Relaxed structures from a DFT study of these cases:
- the reaction O-[C3H9Si]* + Hf(NEtMe)4 → O-Hf(NEtMe)3* + [C3H9Si]NEtMe (Hf(NEtMe)4 = tetrakis(ethylmethylamido)hafnium) at a full inhibitor layer of (dimethylamino)trimethylsilane (bound by SiMe3(NMe2) + H* → SiC3H9* + C2H7N; 2.8 per nm²), less one molecule per cell, on amorphous SiO2 with 4.1 OH per nm²
- tetrakis(ethylmethylamido)hafnium adsorbed on a full inhibitor layer of (dimethylamino)trimethylsilane (bound by SiMe3(NMe2) + H* → SiC3H9* + C2H7N; 2.8 per nm²) on amorphous SiO2 with 4.1 OH per nm²
- tetrakis(ethylmethylamido)hafnium adsorbed on a full inhibitor layer of (dimethylamino)trimethylsilane (bound by SiMe3(NMe2) + H* → SiC3H9* + C2H7N; 2.8 per nm²), less one molecule per cell, on amorphous SiO2 with 4.1 OH per nm²
- the reaction O-[C3H9Si]* + Hf(NEtMe)4 → O-Hf(NEtMe)3* + [C3H9Si]NEtMe (Hf(NEtMe)4 = tetrakis(ethylmethylamido)hafnium) at a full inhibitor layer of (dimethylamino)trimethylsilane (bound by SiMe3(NMe2) + H* → SiC3H9* + C2H7N; 2.8 per nm²) on amorphous SiO2 with 4.1 OH per nm²
- the reaction O-H* + Hf(NEtMe)4 → O-Hf(NEtMe)3* + HNEtMe (Hf(NEtMe)4 = tetrakis(ethylmethylamido)hafnium) at a full inhibitor layer of (dimethylamino)trimethylsilane (bound by SiMe3(NMe2) + H* → SiC3H9* + C2H7N; 2.8 per nm²), less one molecule per cell, on amorphous SiO2 with 4.1 OH per nm²
- the reaction O-H* + Hf(NEtMe)4 → O-Hf(NEtMe)3* + HNEtMe (Hf(NEtMe)4 = tetrakis(ethylmethylamido)hafnium) at a full inhibitor layer of (dimethylamino)trimethylsilane (bound by SiMe3(NMe2) + H* → SiC3H9* + C2H7N; 2.8 per nm²) on amorphous SiO2 with 4.1 OH per nm²

They can include metastable forms and reference structures, such as a clean host or a free molecule. Learned potentials proposed many of the starting structures, and made any amorphous part.

A slab (C24H76HfN4O60Si33), relaxed in r2SCAN+rVV10 with the first 34 atoms held:
198
Lattice="12.0481 0 0 -0.1842 12.0409 0 0 0 32.5" pbc="T T F"
H 6.495 8.504 6
H 1.397 2.37 6.221
H 5.891 4.253 6.189
H 11.44 11.547 6.236
O 0.269 11.591 6.618
O 0.771 2.226 6.933
O 8.161 3.645 7.092
H 10.633 4.226 7.212
Si 6.606 3.958 7.436
Si 6.571 8.685 7.449
Si 0.771 0.764 7.654
O 7.192 10.182 7.744
H 2.94 4.14 7.884
Si 9.444 3.98 8.027
O 5.941 2.668 8.148
O 7.549 7.546 8.092
O 5.076 8.57 8.086
O 2.237 0.405 8.21
O 6.488 5.182 8.481
O 9.145 0.083 8.704
O 11.695 0.874 8.784
O 9.067 5.368 8.81
O 3.884 10.753 8.875
O 9.703 2.679 8.951
Si 7.654 6.183 8.968
Si 7.948 10.878 9.001
Si 3.326 0.06 9.347
Si 10.2 1.178 9.301
Si 4.285 9.267 9.312
O 8.806 9.659 9.647
O 2.968 8.441 9.835
O 6.863 11.426 10.101
O 5.329 9.28 10.562
O 2.308 11.819 10.685
Si 3.041 4.309 9.317
O 3.087 5.904 9.437
Si 5.353 2.504 9.639
O 4.468 1.157 9.659
O 4.387 3.733 10.004
O 1.807 3.626 10.109
O 7.414 6.388 10.606
Si 2.854 7.016 10.553
O 6.595 2.595 10.662
O 10.363 1.111 10.907
O 1.379 6.739 11.185
Si 9.176 9.478 11.227
O 11.777 3.307 11.54
O 10.627 10.097 11.507
O 9.095 3.215 11.622
Si 1.343 3.347 11.635
O 4.107 7.044 11.597
Si 7.11 11.497 11.699
Si 7.671 2.473 11.841
O 9.036 7.969 11.75
Si 10.489 2.409 11.886
Si 4.97 8.402 11.919
Si 1.937 0.321 12.091
O 7.939 0.888 12.066
Si 7.714 7.069 12.087
O 8.141 10.349 12.109
O 1.983 1.948 12.166
O 0.223 11.946 12.319
O 6.404 7.973 12.506
O 1.8 4.604 12.59
Si 1.181 6.121 12.679
O 5.825 11.273 12.651
Si 11.304 10.759 12.813
O 3.998 9.269 12.882
O 2.62 11.592 13.212
H 4.388 2.83 13.348
O 7.135 3.005 13.254
O 10.661 1.977 13.426
O 11.774 5.968 13.377
O 0.149 9.544 13.402
O 8.006 6.247 13.471
O 1.867 7.307 13.571
Si 3.293 10.298 13.909
O 10.238 11.442 13.855
H 6.042 5.355 13.95
H 4.325 5.651 14.103
Si 1.058 8.545 14.287
Si 5.818 11.453 14.273
C 4.02 2.828 14.377
H 3.063 3.359 14.367
Si 10.16 0.889 14.515
O 6.11 0.972 14.562
Si 7.221 2.127 14.619
H 3.834 1.803 14.682
C 5.234 5.455 14.674
H 7.906 8.973 14.701
O 8.64 1.38 14.89
O 2.246 9.493 14.855
O 4.414 10.922 14.866
Si 11.501 6.303 14.967
Si 8.431 6.734 15.044
O 8.597 8.354 14.969
O 6.967 10.658 15.068
O 9.949 6.175 15.212
H 1.971 0.568 15.264
H 5.45 6.309 15.312
O 0.035 7.809 15.296
Si 5.113 3.808 15.517
H 2.952 5.916 15.526
O 6.682 3.17 15.718
O 10.977 0.981 15.888
H 11.566 10.156 15.944
H 1.636 2.132 15.983
O 0.239 5.322 15.984
C 1.717 1.066 16.202
H 9.854 3.319 16.299
O 7.688 6.223 16.385
H 2.718 7.433 16.373
H 4.987 9.047 16.441
C 2.801 6.352 16.509
H 9.255 10.284 16.657
H 6.447 8.08 16.763
Si 6.83 10.552 16.755
Si 0.126 0.386 16.868
H 2.559 0.92 16.885
H 7.86 4.017 16.932
C -0.06 10.569 16.859
C 5.9 8.978 17.04
H 0.955 10.182 16.976
H 8.765 11.932 17.041
H 10.233 4.822 17.134
H 3.699 6.174 17.092
H 6.195 0.863 17.174
C 4.459 3.638 17.235
H 3.394 3.831 17.274
C 9.817 3.829 17.264
Si 1.237 5.709 17.269
C 8.577 10.88 17.267
H 4.696 11.731 17.291
C 5.754 11.897 17.498
H 8.21 1.836 17.596
H 4.619 2.604 17.555
H 11.385 10.188 17.684
H 1.48 3.255 17.817
N 8.434 3.913 17.773
H 0.185 7.897 17.81
H 9.647 8.702 17.834
H 4.963 4.304 17.936
H 10.436 3.269 17.958
H 5.604 8.913 18.084
C 7.984 2.614 18.335
C 1.327 4.191 18.349
H 8.805 10.723 18.318
H 6.896 2.663 18.412
C 0.59 7.056 18.372
C 11.862 0.877 18.635
Hf 7.672 6.007 18.588
H 9.914 7.154 18.569
H 5.894 11.857 18.585
H 11.863 1.947 18.832
H 4.772 7.32 18.787
C 9.469 8.153 18.765
H 0.384 4.117 18.895
H 10.913 0.456 18.973
H 1.441 7.431 18.953
N 8.048 7.964 19.024
H 2.118 4.288 19.097
H 3.803 5.901 19.131
H 11.894 6.706 19.084
H 0.602 0.432 19.252
H 10.527 4.777 19.382
N 5.856 5.681 19.478
C 4.653 6.499 19.495
H 9.669 2.154 19.628
H 11.307 8.889 19.64
H 7.402 9.918 19.593
C 8.584 2.226 19.67
C 10.255 8.797 19.902
C 7.408 8.873 19.94
H 8.203 1.24 19.951
H 4.778 3.97 20.097
H 6.365 8.583 20.064
H 9.878 9.799 20.115
H 6.536 3.855 20.282
N 8.758 5.425 20.292
H 8.328 2.942 20.448
C 5.688 4.531 20.359
C 10.13 4.991 20.372
H 10.775 5.769 20.818
H 3.465 7.787 20.756
H 10.181 8.21 20.819
C 4.265 7.053 20.868
H 7.857 8.875 20.942
H 10.278 4.085 20.978
H 5.605 4.825 21.412
H 5.109 7.541 21.359
H 3.898 6.27 21.532
H 7.338 6.407 21.464
C 8.339 5.981 21.572
H 8.998 6.819 21.862
H 7.701 4.116 22.495
C 8.328 4.978 22.727
H 9.331 4.614 22.958
H 7.936 5.451 23.631

A slab (C21H67HfN3O60Si33), relaxed in r2SCAN+rVV10 with the first 34 atoms held:
185
Lattice="12.0481 0 0 -0.1842 12.0409 0 0 0 32.5" pbc="T T F"
H 6.495 8.504 6
H 1.397 2.37 6.221
H 5.891 4.253 6.189
H 11.44 11.547 6.236
O 0.269 11.591 6.618
O 0.771 2.226 6.933
O 8.161 3.645 7.092
H 10.633 4.226 7.212
Si 6.606 3.958 7.436
Si 6.571 8.685 7.449
Si 0.771 0.764 7.654
O 7.192 10.182 7.744
H 2.94 4.14 7.884
Si 9.444 3.98 8.027
O 5.941 2.668 8.148
O 7.549 7.546 8.092
O 5.076 8.57 8.086
O 2.237 0.405 8.21
O 6.488 5.182 8.481
O 9.145 0.083 8.704
O 11.695 0.874 8.784
O 9.067 5.368 8.81
O 3.884 10.753 8.875
O 9.703 2.679 8.951
Si 7.654 6.183 8.968
Si 7.948 10.878 9.001
Si 3.326 0.06 9.347
Si 10.2 1.178 9.301
Si 4.285 9.267 9.312
O 8.806 9.659 9.647
O 2.968 8.441 9.835
O 6.863 11.426 10.101
O 5.329 9.28 10.562
O 2.308 11.819 10.685
Si 3.031 4.302 9.326
O 3.03 5.897 9.464
Si 5.361 2.51 9.648
O 4.467 1.163 9.662
O 4.394 3.745 9.996
O 1.819 3.592 10.134
O 7.354 6.381 10.573
Si 2.843 7.021 10.578
O 6.592 2.605 10.693
O 10.37 1.11 10.909
Si 9.216 9.471 11.208
O 1.395 6.753 11.279
O 10.676 10.064 11.495
O 11.794 3.287 11.579
O 4.12 7.041 11.594
O 9.044 7.938 11.634
O 9.093 3.188 11.701
Si 1.364 3.323 11.666
Si 7.13 11.472 11.702
Si 10.501 2.385 11.918
Si 7.654 2.455 11.892
Si 4.97 8.405 11.915
Si 7.701 7.092 12.001
Si 1.993 0.303 12.125
O 7.934 0.868 12.065
O 8.192 10.344 12.096
O 2.02 1.933 12.205
O 0.284 11.91 12.351
O 6.417 7.996 12.486
O 1.835 4.575 12.622
O 5.887 11.202 12.702
Si 1.229 6.093 12.765
Si 11.356 10.715 12.808
O 3.986 9.257 12.875
O 7.091 2.932 13.32
O 8.009 6.22 13.34
O 2.709 11.607 13.256
O 10.717 1.917 13.444
O 0.219 9.499 13.369
O 11.847 5.918 13.512
H 4.433 2.621 13.697
O 1.923 7.272 13.663
O 10.282 11.383 13.848
Si 3.348 10.284 13.949
H 6.098 5.231 14.25
H 4.346 5.371 14.308
Si 1.102 8.539 14.316
Si 5.919 11.355 14.329
O 8.792 8.485 14.436
H 8.132 9.195 14.44
Si 10.183 0.825 14.513
O 6.151 0.865 14.658
Si 7.237 2.053 14.687
C 4.042 2.639 14.717
H 3.077 3.145 14.665
O 8.661 1.298 14.844
Si 8.476 6.933 14.769
C 5.242 5.277 14.924
O 2.277 9.5 14.888
O 4.532 10.776 14.921
H 3.877 1.614 15.036
Si 11.471 6.356 15.057
O 7.147 10.595 15.056
O 9.894 6.27 15.163
O 0.04 7.859 15.325
H 1.768 1.352 15.54
H 5.338 6.179 15.521
Si 5.177 3.637 15.816
H 2.822 6.497 15.792
O 10.915 0.869 15.925
O 6.755 3.038 15.852
H 2.715 4.748 15.876
O 7.567 6.708 16.082
O 0.023 5.442 16.237
H 1.081 2.779 16.302
H 0.161 10.406 16.274
H 9.776 10.42 16.257
H 8.94 4.295 16.362
C 1.418 1.758 16.493
C 2.736 5.654 16.48
H 6 8.443 16.57
Si 7.369 10.483 16.727
H 9.281 8.918 17.014
C 9.13 9.996 17.026
Si 0.028 0.688 17.079
H 3.626 5.645 17.095
H 2.276 1.786 17.167
C 0.395 10.952 17.188
H 8.951 2.831 17.333
C 9.197 3.899 17.342
C 6.1 9.253 17.295
H 1.474 10.882 17.342
H 6.209 0.449 17.355
H 7.936 0.827 17.352
Si 1.157 5.806 17.407
H 5.122 9.729 17.4
H 10.284 3.999 17.465
H 1.757 8.195 17.534
C 7.201 0.054 17.583
C 4.708 3.45 17.617
H 3.637 3.498 17.802
H 5.072 2.468 17.933
H 4.34 7.506 18.012
H 0.079 7.999 17.989
H -0.096 10.424 18.007
H 9.456 10.379 17.996
Hf 7.461 6.326 18.062
C 1.063 7.548 18.075
H 5.196 4.198 18.246
H 6.369 8.842 18.27
N 8.49 4.615 18.396
H 0.999 3.558 18.482
H 10.312 6.724 18.556
C 11.348 1.185 18.718
H 11.004 2.219 18.734
H 7.056 11.91 18.662
C 0.93 4.597 18.803
H 10.496 0.543 18.958
C 4.436 7.097 19.019
H 10.404 8.43 18.982
H 3.631 6.352 19.129
N 5.718 6.42 19.145
H 1.35 7.56 19.129
H 8.449 1.988 19.338
H -0.045 4.739 19.278
N 8.55 7.507 19.33
C 10.003 7.458 19.31
H 0.038 1.061 19.516
H 1.692 4.765 19.569
C 8.836 4.091 19.709
H 9.929 3.964 19.772
H 3.208 8.666 19.844
C 8.162 2.764 20.045
H 7.075 2.862 20.007
C 4.182 8.211 20.035
H 4.931 9 19.963
H 8.413 9.507 20.027
H 6.972 8.502 20.281
C 8.06 8.491 20.273
C 5.769 5.677 20.398
H 8.584 4.836 20.469
H 4.908 4.997 20.491
H 6.665 5.06 20.456
H 11.727 6.952 20.512
C 10.656 7.102 20.648
H 8.45 2.43 21.045
H 10.233 6.186 21.062
H 4.176 7.838 21.06
H 5.775 6.335 21.276
H 8.386 8.281 21.299
H 10.53 7.898 21.383

A slab (C24H76HfN4O60Si33), relaxed in r2SCAN+rVV10 with the first 34 atoms held:
198
Lattice="12.0481 0 0 -0.1842 12.0409 0 0 0 32.5" pbc="T T F"
H 6.495 8.504 6
H 1.397 2.37 6.221
H 5.891 4.253 6.189
H 11.44 11.547 6.236
O 0.269 11.591 6.618
O 0.771 2.226 6.933
O 8.161 3.645 7.092
H 10.633 4.226 7.212
Si 6.606 3.958 7.436
Si 6.571 8.685 7.449
Si 0.771 0.764 7.654
O 7.192 10.182 7.744
H 2.94 4.14 7.884
Si 9.444 3.98 8.027
O 5.941 2.668 8.148
O 7.549 7.546 8.092
O 5.076 8.57 8.086
O 2.237 0.405 8.21
O 6.488 5.182 8.481
O 9.145 0.083 8.704
O 11.695 0.874 8.784
O 9.067 5.368 8.81
O 3.884 10.753 8.875
O 9.703 2.679 8.951
Si 7.654 6.183 8.968
Si 7.948 10.878 9.001
Si 3.326 0.06 9.347
Si 10.2 1.178 9.301
Si 4.285 9.267 9.312
O 8.806 9.659 9.647
O 2.968 8.441 9.835
O 6.863 11.426 10.101
O 5.329 9.28 10.562
O 2.308 11.819 10.685
Si 3.006 4.308 9.332
O 2.964 5.899 9.503
O 4.464 1.172 9.664
Si 5.355 2.524 9.659
O 4.383 3.763 9.981
O 1.807 3.58 10.144
O 7.342 6.428 10.535
Si 2.827 7.036 10.615
O 6.541 2.642 10.768
O 10.359 1.116 10.907
Si 9.23 9.495 11.198
O 1.407 6.796 11.383
O 10.71 10.066 11.41
O 11.785 3.29 11.598
O 4.131 7.045 11.599
O 9.068 3.2 11.697
Si 1.358 3.333 11.683
O 9.061 7.976 11.686
Si 7.124 11.482 11.713
Si 10.478 2.397 11.908
Si 4.99 8.401 11.923
Si 7.632 2.478 11.952
Si 7.736 7.076 11.956
Si 2.019 0.319 12.126
O 7.909 0.887 12.076
O 8.208 10.366 12.085
O 2.037 1.949 12.224
O 0.311 11.921 12.347
O 6.442 7.95 12.498
O 1.832 4.58 12.639
Si 11.396 10.694 12.731
O 5.903 11.213 12.744
Si 1.245 6.096 12.862
O 4.02 9.248 12.904
O 8.129 6.016 13.106
O 2.758 11.632 13.24
O 0.251 9.467 13.273
O 10.666 1.908 13.426
O 7.167 2.922 13.441
O 11.888 5.892 13.654
O 10.261 11.329 13.715
O 1.929 7.266 13.784
Si 3.356 10.297 13.951
H 4.369 3.082 14.297
Si 1.081 8.568 14.335
Si 10.206 0.738 14.442
H 7.448 8.521 14.374
Si 5.924 11.349 14.385
H 4.932 4.722 14.647
O 6.119 0.879 14.714
Si 8.385 6.459 14.67
Si 7.295 1.98 14.771
O 8.187 8.056 14.778
O 8.691 1.163 14.871
O 2.237 9.566 14.871
O 4.522 10.775 14.95
H 1.39 2.339 15.024
C 4.437 3.847 15.076
O 7.127 10.553 15.073
O 9.887 6.201 15.2
Si 11.479 6.407 15.179
H 3.413 4.127 15.331
O -0.068 7.981 15.312
H 9.857 9.868 15.53
O 7.35 5.684 15.635
H 7.394 4.718 15.713
O 11.082 0.698 15.763
H 0.232 3.454 15.764
H 3.678 7.642 15.905
C 0.969 2.679 15.977
O 6.955 2.911 16.054
H 1.974 11.869 16.199
H 1.779 3.147 16.534
O 0.126 5.715 16.451
H 3.151 6.057 16.465
H 4.485 0.856 16.614
Si 5.359 3.217 16.566
C 9.501 9.868 16.557
Si 7.695 10.273 16.634
Si 0.195 1.209 16.808
C 3.487 7.045 16.807
H 6.798 7.96 16.907
H 9.675 8.865 16.948
C 1.262 11.897 17.024
H 10.098 10.579 17.126
H 0.773 10.923 17.066
C 4.527 1.713 17.284
H 4.443 6.9 17.32
H 8.256 0.598 17.351
C 6.675 8.923 17.403
H 5.618 9.191 17.379
H 3.44 9.502 17.387
H 3.497 1.996 17.518
H 6.587 0.1 17.665
H 6.067 5.326 17.679
N 2.483 7.667 17.658
C 7.441 11.807 17.666
C 5.48 4.447 17.942
H 8.929 4.855 17.938
H -0.091 9.175 17.855
H 1.837 12.019 17.945
H 4.993 1.411 18.224
H 4.475 4.775 18.218
Hf 0.932 6.465 18.158
C 2.924 8.949 18.186
H 10.585 2.289 18.307
C 11.312 1.48 18.4
H 2.053 9.55 18.444
H 6.961 8.804 18.453
H 10.747 0.565 18.607
H 1.357 3.213 18.576
H 10.487 4.452 18.641
H 7.703 11.573 18.703
H 5.919 3.978 18.825
C 9.564 5.012 18.815
H 9.826 6.072 18.849
C 11.656 9.062 18.9
H 10.603 9.345 18.957
H 7.685 2.56 19.051
H 11.944 1.679 19.265
H 2.954 3.382 19.308
N 11.887 7.701 19.343
H 4.655 8.163 19.253
C 1.894 3.651 19.414
C 3.821 8.846 19.417
N 1.676 5.077 19.453
H 0.18 9.788 19.501
H 4.239 9.823 19.673
H 6.741 5.907 19.876
C 8.061 2.703 20.067
H 4.254 5.957 20.112
H 8.88 1.989 20.201
H 1.532 3.167 20.334
H 3.252 8.486 20.277
Si 8.682 4.454 20.369
H 9.368 7.654 20.359
H 11.4 3.745 20.623
C 2.187 5.68 20.685
H 1.953 6.75 20.671
C 11.499 7.493 20.735
H 7.268 2.422 20.765
C 7.269 5.61 20.782
C 3.68 5.519 20.927
H 3.97 4.471 21.025
H 11.544 6.423 20.951
C 10.103 7.998 21.087
H 10.057 9.086 21.128
H 7.629 6.52 21.263
H 6.539 5.144 21.447
H 0.173 7.991 21.405
H 1.631 5.264 21.541
C 10.995 3.711 21.636
N 9.783 4.502 21.715
H 10.862 2.652 21.905
H 3.965 6.027 21.851
H 9.816 7.612 22.067
H 11.759 4.125 22.306
C 9.324 4.728 23.076
H 8.58 5.528 23.065
H 7.838 3.157 23.242
H 10.173 5.103 23.665
H 9.44 2.679 23.813
C 8.727 3.505 23.771
H 8.438 3.748 24.796

A slab (C18H59HfN3O60Si32), relaxed in r2SCAN+rVV10 with the first 34 atoms held:
173
Lattice="12.0481 0 0 -0.1842 12.0409 0 0 0 32.5" pbc="T T F"
H 6.495 8.504 6
H 1.397 2.37 6.221
H 5.891 4.253 6.189
H 11.44 11.547 6.236
O 0.269 11.591 6.618
O 0.771 2.226 6.933
O 8.161 3.645 7.092
H 10.633 4.226 7.212
Si 6.606 3.958 7.436
Si 6.571 8.685 7.449
Si 0.771 0.764 7.654
O 7.192 10.182 7.744
H 2.94 4.14 7.884
Si 9.444 3.98 8.027
O 5.941 2.668 8.148
O 7.549 7.546 8.092
O 5.076 8.57 8.086
O 2.237 0.405 8.21
O 6.488 5.182 8.481
O 9.145 0.083 8.704
O 11.695 0.874 8.784
O 9.067 5.368 8.81
O 3.884 10.753 8.875
O 9.703 2.679 8.951
Si 7.654 6.183 8.968
Si 7.948 10.878 9.001
Si 3.326 0.06 9.347
Si 10.2 1.178 9.301
Si 4.285 9.267 9.312
O 8.806 9.659 9.647
O 2.968 8.441 9.835
O 6.863 11.426 10.101
O 5.329 9.28 10.562
O 2.308 11.819 10.685
Si 3.013 4.3 9.328
O 2.998 5.894 9.476
O 4.468 1.167 9.664
Si 5.359 2.52 9.66
O 4.384 3.754 9.985
O 1.809 3.578 10.138
O 7.332 6.431 10.533
Si 2.841 7.026 10.588
O 6.547 2.643 10.765
O 10.355 1.11 10.908
Si 9.226 9.491 11.2
O 1.404 6.78 11.314
O 10.71 10.046 11.429
O 11.775 3.283 11.582
O 4.133 7.038 11.588
O 9.063 3.192 11.727
Si 1.347 3.318 11.671
O 9.05 7.973 11.691
Si 7.119 11.48 11.717
Si 10.475 2.386 11.915
Si 4.982 8.399 11.919
Si 7.62 2.475 11.963
Si 7.72 7.08 11.952
Si 2.019 0.298 12.135
O 7.902 0.886 12.074
O 8.206 10.365 12.085
O 2.008 1.929 12.22
O 0.329 11.853 12.377
O 6.433 7.958 12.5
O 1.814 4.572 12.623
Si 1.223 6.093 12.787
Si 11.38 10.657 12.767
O 5.911 11.215 12.766
O 4.008 9.239 12.9
O 8.095 6.021 13.107
O 2.773 11.623 13.246
O 10.696 1.892 13.429
O 7.126 2.914 13.446
O 0.156 9.4 13.364
O 11.819 5.935 13.497
O 1.918 7.243 13.724
O 10.251 11.32 13.735
Si 3.355 10.281 13.959
Si 10.204 0.733 14.448
Si 1.075 8.511 14.356
H 7.363 8.481 14.401
Si 5.926 11.353 14.41
Si 8.346 6.444 14.674
O 6.09 0.886 14.752
O 8.679 1.156 14.823
Si 7.283 1.974 14.776
H 4.217 3.221 14.789
O 8.078 8.025 14.853
O 2.221 9.541 14.864
H 4.995 4.797 15.017
O 4.53 10.742 14.958
H 0.902 2.954 15.118
Si 11.466 6.3 15.07
O 7.154 10.598 15.105
O 9.869 6.214 15.154
H 1.961 1.563 15.424
O 0.027 7.818 15.385
C 4.483 3.981 15.53
H 9.87 9.797 15.547
O 7.365 5.618 15.644
H 7.462 4.656 15.723
O 11.06 0.694 15.788
H 3.189 6.755 15.778
C 1.317 2.311 15.897
H 3.547 4.372 15.933
O 7.044 2.895 16.082
O 0.104 5.383 16.194
H 1.948 2.938 16.526
H 3.833 8.234 16.498
C 9.525 9.795 16.578
C 3.543 7.197 16.709
Si 7.749 10.341 16.661
Si 5.571 3.244 16.849
H 4.711 0.895 16.868
Si 12.011 1.495 16.872
H 4.45 6.654 17.005
H 9.667 8.782 16.952
H 10.444 3.386 17.08
H 6.579 8.166 17.05
H 10.167 10.471 17.146
H 8.616 0.614 17.295
H 5.548 9.562 17.403
C 6.563 9.165 17.488
H 1.011 11.476 17.46
H 6.902 0.362 17.643
C 4.762 1.726 17.572
C 7.698 11.928 17.643
H 8.793 6.915 17.746
N 2.508 7.142 17.719
H 3.734 1.987 17.833
C 10.931 2.703 17.782
H 6.395 5.353 17.856
Hf 0.755 6.173 17.942
C 0.647 0.196 18.022
H 2.917 4.265 18.207
C 6.038 4.395 18.23
H 10.158 2.186 18.355
H 5.251 1.388 18.488
H 11.53 3.309 18.466
H 6.789 9.075 18.553
H 11.708 11.737 18.569
H 3.001 8.919 18.727
H 7.942 11.681 18.682
H 1.33 0.627 18.758
H 6.841 3.938 18.818
C 8.883 6.951 18.832
H 5.197 4.574 18.901
H 10.387 5.437 18.916
N 11.386 7.273 18.867
C 2.846 7.851 18.95
H 2.149 2.877 18.999
C 2.394 3.944 19.114
H 4.957 7.344 19.097
H 0.23 9.153 19.077
H 8.7 7.975 19.16
H 10.525 9.19 19.155
N 1.204 4.737 19.331
H 8.097 6.323 19.257
C 10.247 6.463 19.292
C 11.406 8.603 19.436
H 1.977 7.813 19.627
C 4.052 7.3 19.703
H 3.117 4.022 19.94
H 3.876 6.262 19.991
H 10.247 6.384 20.393
H 11.448 8.571 20.536
C 0.585 4.421 20.609
H 11.562 4.63 20.568
H 4.229 7.883 20.61
H 0.672 3.339 20.796
H 1.023 6.266 21.643
H 2.269 5.03 21.846
C 1.192 5.194 21.776
H 0.745 4.891 22.726

A molecule (C6H17NSi), relaxed in r2SCAN+rVV10:
25
C6H17NSi
Si -0.411 0.34 -0.822
C -0.715 2.117 -0.331
H -1.487 2.546 -0.974
H -1.064 2.208 0.7
H 0.182 2.73 -0.44
C -1.998 -0.641 -0.628
H -2.379 -0.589 0.394
H -1.84 -1.696 -0.866
H -2.782 -0.272 -1.295
C 0.094 0.26 -2.622
H 0.991 0.855 -2.804
H -0.703 0.646 -3.263
H 0.302 -0.762 -2.949
C 0.393 -0.219 2.629
C 1.232 0.271 1.45
N 0.867 -0.292 0.161
C 1.247 -1.683 0.001
H 0.737 0.232 3.563
H -0.657 0.047 2.492
H 0.453 -1.302 2.741
H 2.289 0.04 1.639
H 1.163 1.359 1.388
H 1.068 -2.008 -1.026
H 2.317 -1.814 0.203
H 0.698 -2.371 0.66
